Relaxed crystal structures

CuAlCl4 (P-42c), relaxed in HSE06:
{"group": "P-42c", "cell": {"a": 5.653, "c": 10.013}, "sites": [["Cu", "2e", 0, 0, 0], ["Al", "2b", 0.5, 0, 0.25], ["Cl", "8n", 0.2774, 0.2197, 0.1273]]}

CuAlF4 (P21/c), relaxed in HSE06:
{"group": "P2_1/c", "cell": {"a": 6.776, "b": 5.062, "c": 5.094, "beta": 112.27}, "sites": [["Al", "2a", 0, 0, 0], ["Cu", "2b", 0.5, 0, 0], ["F", "4e", 0.2854, 0.026, 0.1433], ["F", "4e", 0.9836, 0.2793, 0.2126]]}

Cs2CuAlCl6 (C2/c), relaxed in HSE06:
{"group": "C2/c", "cell": {"a": 10.379, "b": 10.238, "c": 13.648, "beta": 95.32}, "sites": [["Cs", "8f", 0.2595, 0.0198, 0.4355], ["Cu", "4e", 0, 0.3064, 0.25], ["Al", "4e", 0, 0.782, 0.25], ["Cl", "8f", 0.9366, 0.9062, 0.3625], ["Cl", "8f", 0.1595, 0.6645, 0.3083], ["Cl", "8f", 0.0263, 0.3044, 0.4055]]}

Cs2CuAlCl6 (P-1), relaxed in HSE06:
{"group": "P-1", "cell": {"a": 6.769, "b": 7.568, "c": 14.074, "alpha": 96.2, "beta": 98.42, "gamma": 89.82}, "sites": [["Cs", "2i", 0.2419, 0.3047, 0.4255], ["Cs", "2i", 0.7881, 0.7546, 0.0223], ["Cu", "2i", 0.7252, 0.3266, 0.2148], ["Al", "2i", 0.3377, 0.8, 0.2623], ["Cl", "2i", 0.299, 0.822, 0.4122], ["Cl", "2i", 0.647, 0.8243, 0.2521], ["Cl", "2i", 0.1761, 0.0126, 0.1966], ["Cl", "2i", 0.2088, 0.5503, 0.1948], ["Cl", "2i", 0.7295, 0.374, 0.3666], ["Cl", "2i", 0.7253, 0.2753, 0.0632]]}

Cs2CuAlCl2F4 (P21/m), relaxed in HSE06:
{"group": "P2_1/m", "cell": {"a": 6.359, "b": 12.599, "c": 7.501, "beta": 91.71}, "sites": [["Cs", "4f", 0.2335, 0.0497, 0.2303], ["Cu", "2e", 0.2677, 0.25, 0.7046], ["Al", "2e", 0.7632, 0.25, 0.1212], ["Cl", "4f", 0.2698, 0.0821, 0.706], ["F", "2e", 0.519, 0.25, 0.2012], ["F", "2e", 0.9499, 0.25, 0.2848], ["F", "4f", 0.2003, 0.6396, 0.9988]]}

Cs2CuAlCl5F (P-1), relaxed in r2SCAN:
{"group": "P-1", "cell": {"a": 6.708, "b": 7.237, "c": 13.758, "alpha": 95.85, "beta": 96.14, "gamma": 88.91}, "sites": [["Cs", "2i", 0.2385, 0.3074, 0.4193], ["Cs", "2i", 0.7881, 0.7622, 0.036], ["Cu", "2i", 0.7205, 0.3266, 0.2093], ["Al", "2i", 0.3458, 0.7796, 0.247], ["Cl", "2i", 0.3513, 0.8135, 0.4049], ["F", "2i", 0.5764, 0.7701, 0.212], ["Cl", "2i", 0.1876, 0.016, 0.1921], ["Cl", "2i", 0.1832, 0.5306, 0.1929], ["Cl", "2i", 0.725, 0.3777, 0.3626], ["Cl", "2i", 0.7203, 0.2677, 0.0563]]}

Cs2CuAlCl5F (P-1), relaxed in HSE06:
{"group": "P-1", "cell": {"a": 6.886, "b": 7.44, "c": 13.916, "alpha": 96.43, "beta": 96.22, "gamma": 88.83}, "sites": [["Cs", "2i", 0.2506, 0.3119, 0.4162], ["Cs", "2i", 0.7809, 0.76, 0.0321], ["Cu", "2i", 0.7303, 0.3226, 0.216], ["Al", "2i", 0.3414, 0.7874, 0.2431], ["Cl", "2i", 0.3654, 0.8231, 0.3995], ["F", "2i", 0.5602, 0.7793, 0.2022], ["Cl", "2i", 0.1768, 0.0137, 0.1923], ["Cl", "2i", 0.1839, 0.542, 0.1937], ["Cl", "2i", 0.7417, 0.3716, 0.3696], ["Cl", "2i", 0.722, 0.2679, 0.0626]]}

Cs2CuAlCl5F (P-1), relaxed in HSE06:
{"group": "P-1", "cell": {"a": 6.216, "b": 9.327, "c": 14.488, "alpha": 116.85, "beta": 96.14, "gamma": 86.47}, "sites": [["Cs", "2i", 0.2551, 0.2561, 0.4973], ["Cs", "2i", 0.806, 0.7536, 0.0006], ["Cu", "2i", 0.7286, 0.2529, 0.2467], ["Al", "2i", 0.2982, 0.7682, 0.2317], ["Cl", "2i", 0.218, 0.8088, 0.383], ["Cl", "2i", 0.6341, 0.7031, 0.2213], ["F", "2i", 0.1534, 0.6191, 0.1359], ["Cl", "2i", 0.2292, 0.9845, 0.216], ["Cl", "2i", 0.7318, 0.333, 0.4084], ["Cl", "2i", 0.7254, 0.1763, 0.0856]]}

Cs2CuAlCl5F (P21/m), relaxed in HSE06:
{"group": "P2_1/m", "cell": {"a": 6.047, "b": 12.894, "c": 9.973, "beta": 90.38}, "sites": [["Cs", "4f", 0.2666, 0.0286, 0.2753], ["Cu", "2e", 0.2325, 0.25, 0.6219], ["Al", "2e", 0.8048, 0.25, 0.1559], ["Cl", "4f", 0.2324, 0.0862, 0.6205], ["Cl", "2e", 0.6306, 0.25, 0.3426], ["F", "2e", 1.0765, 0.25, 0.1914], ["Cl", "4f", 0.726, 0.1117, 0.0463]]}
